Relaxed crystal structures

Ge2Te (Cmcm), relaxed in r2SCAN+rVV10:
{"group": "Cmcm", "cell": {"a": 4.127, "b": 20.379, "c": 3.966}, "sites": [["Ge", "4c", 0, 0.0351, 0.25], ["Ge", "4c", 0, 0.6028, 0.25], ["Te", "4c", 0, 0.3143, 0.25]]}

Ge4Te (Cmcm), relaxed in r2SCAN+rVV10:
{"group": "Cmcm", "cell": {"a": 4.072, "b": 31.647, "c": 3.982}, "sites": [["Ge", "4c", 0, 0.0225, 0.25], ["Ge", "4c", 0, 0.5666, 0.25], ["Ge", "4c", 0, 0.3883, 0.25], ["Ge", "4c", 0, 0.8445, 0.25], ["Te", "4c", 0, 0.2087, 0.25]]}

Sb2Po2Te (R-3m), relaxed in r2SCAN+rVV10:
{"group": "R-3m", "cell": {"a": 4.361, "c": 30.932}, "sites": [["Sb", "6c", 0, 0, 0.396], ["Te", "3a", 0, 0, 0], ["Po", "6c", 0, 0, 0.2132]]}

GeTe (Cmcm), relaxed in r2SCAN+rVV10:
{"group": "Cmcm", "cell": {"a": 3.938, "b": 14.736, "c": 4.25}, "sites": [["Ge", "4c", 0, 0.0454, 0.25], ["Te", "4c", 0, 0.6611, 0.25]]}

Bi2Po2Te (R3m), relaxed in r2SCAN+rVV10:
{"group": "R3m", "cell": {"a": 4.462, "c": 31.496}, "sites": [["Bi", "3a", 0, 0, 0.3995], ["Bi", "3a", 0, 0, 0.5996], ["Po", "3a", 0, 0, -0.0017], ["Te", "3a", 0, 0, 0.2123], ["Po", "3a", 0, 0, 0.7896]]}

Bi2Po2Te (Pnma), relaxed in r2SCAN+rVV10:
{"group": "Pnma", "cell": {"a": 13.429, "b": 4.398, "c": 12.446}, "sites": [["Bi", "4c", 0.5171, 0.25, 0.168], ["Bi", "4c", 0.6397, 0.75, 0.4565], ["Po", "4c", 0.6325, 0.75, 0.0454], ["Po", "4c", 0.7171, 0.25, 0.2995], ["Te", "4c", 0.4424, 0.75, 0.3588]]}
